Relaxed surfaces of HfTaC2 (P4/mmm)

Miller indices refer to the conventional cell with roughly a = 3.2 Å, c = 4.5 Å. A slab's termination, or an adsorbate's site, needn't be the most stable one. Unless it was free, the lattice is the bulk crystal's, which may come from another functional.

A (110) slab with N added as an adsorbate (C16Hf8NTa8), relaxed in r2SCAN with the first 16 atoms held:
33
Lattice="4.5292 4.5485 0 -4.5292 4.5485 0 0 0 21.8228" pbc="T T F"
C 0 2.274 6.225
C 0 6.823 6.225
Hf 0 0 6.291
C -2.265 4.549 6.262
Hf 0 4.549 6.291
C 2.265 4.549 6.262
Ta -2.265 2.274 6.421
Ta 2.265 2.274 6.421
C 0 0 8.476
C -2.265 2.274 8.481
C 2.265 2.274 8.481
C 0 4.549 8.476
Hf 0 2.274 8.559
Ta -2.265 4.549 8.582
Ta 2.265 4.549 8.582
Hf 0 6.823 8.559
Ta -2.244 6.806 10.729
Ta -2.27 2.296 10.775
C 0 2.274 10.836
C 2.265 4.549 10.811
C -2.255 4.557 10.821
Hf 0.001 4.56 10.753
C -0.006 6.821 10.83
Hf 0.003 9.091 10.795
Ta 2.197 4.558 12.856
Hf 0 2.311 13.019
Ta -2.228 4.576 12.957
C 2.294 6.748 12.995
C -0.028 4.548 13.112
C 4.453 4.56 13.135
C -2.266 6.812 13.066
Hf 0.004 6.829 13.08
N -3.86 4.101 14.194

A (110) slab with N added as an adsorbate (C16Hf8NTa8), relaxed in r2SCAN with the first 16 atoms held:
33
Lattice="4.5292 4.5485 0 -4.5292 4.5485 0 0 0 21.8228" pbc="T T F"
C 0 2.274 6.225
C 0 6.823 6.225
Hf 0 0 6.291
C -2.265 4.549 6.262
Hf 0 4.549 6.291
C 2.265 4.549 6.262
Ta -2.265 2.274 6.421
Ta 2.265 2.274 6.421
C 0 0 8.476
C -2.265 2.274 8.481
C 2.265 2.274 8.481
C 0 4.549 8.476
Hf 0 2.274 8.559
Ta -2.265 4.549 8.582
Ta 2.265 4.549 8.582
Hf 0 6.823 8.559
Ta -2.253 2.294 10.738
Ta -2.253 6.803 10.738
C -0.004 2.28 10.837
Hf -4.526 4.549 10.817
C -2.258 4.549 10.821
Hf 0.003 4.549 10.76
C 2.261 4.549 10.811
C -0.004 6.817 10.837
Ta 2.174 4.549 12.848
C 2.27 2.307 13.043
Ta -2.237 4.549 12.959
C 4.463 4.549 13.031
C 2.27 6.79 13.043
Hf 0.007 2.27 13.069
C -0.042 4.549 13.117
Hf 0.007 6.827 13.069
N -3.945 4.549 14.225

A (110) slab with N added as an adsorbate (C16Hf8NTa8), relaxed in r2SCAN with the first 16 atoms held:
33
Lattice="4.5292 4.5485 0 -4.5292 4.5485 0 0 0 21.8228" pbc="T T F"
C 0 2.274 6.225
C 0 6.823 6.225
Hf 0 0 6.291
C -2.265 4.549 6.262
Hf 0 4.549 6.291
C 2.265 4.549 6.262
Ta -2.265 2.274 6.421
Ta 2.265 2.274 6.421
C 0 0 8.476
C -2.265 2.274 8.481
C 2.265 2.274 8.481
C 0 4.549 8.476
Hf 0 2.274 8.559
Ta -2.265 4.549 8.582
Ta 2.265 4.549 8.582
Hf 0 6.823 8.559
Ta -2.269 2.282 10.722
Ta -2.255 6.812 10.715
C 0.003 2.269 10.833
Hf -4.52 4.545 10.779
C -2.275 4.54 10.828
C 2.26 4.539 10.814
Hf -0.014 4.55 10.788
C -0.002 6.83 10.834
Ta 2.232 4.578 12.879
Hf -0.042 2.277 13.025
Ta -2.289 4.492 12.967
C 0.068 4.509 13.019
C -2.271 2.304 13.087
C -4.508 4.556 13.086
Hf -0.004 6.828 13.084
C 2.24 2.425 13.298
N -1.767 6.092 14.195
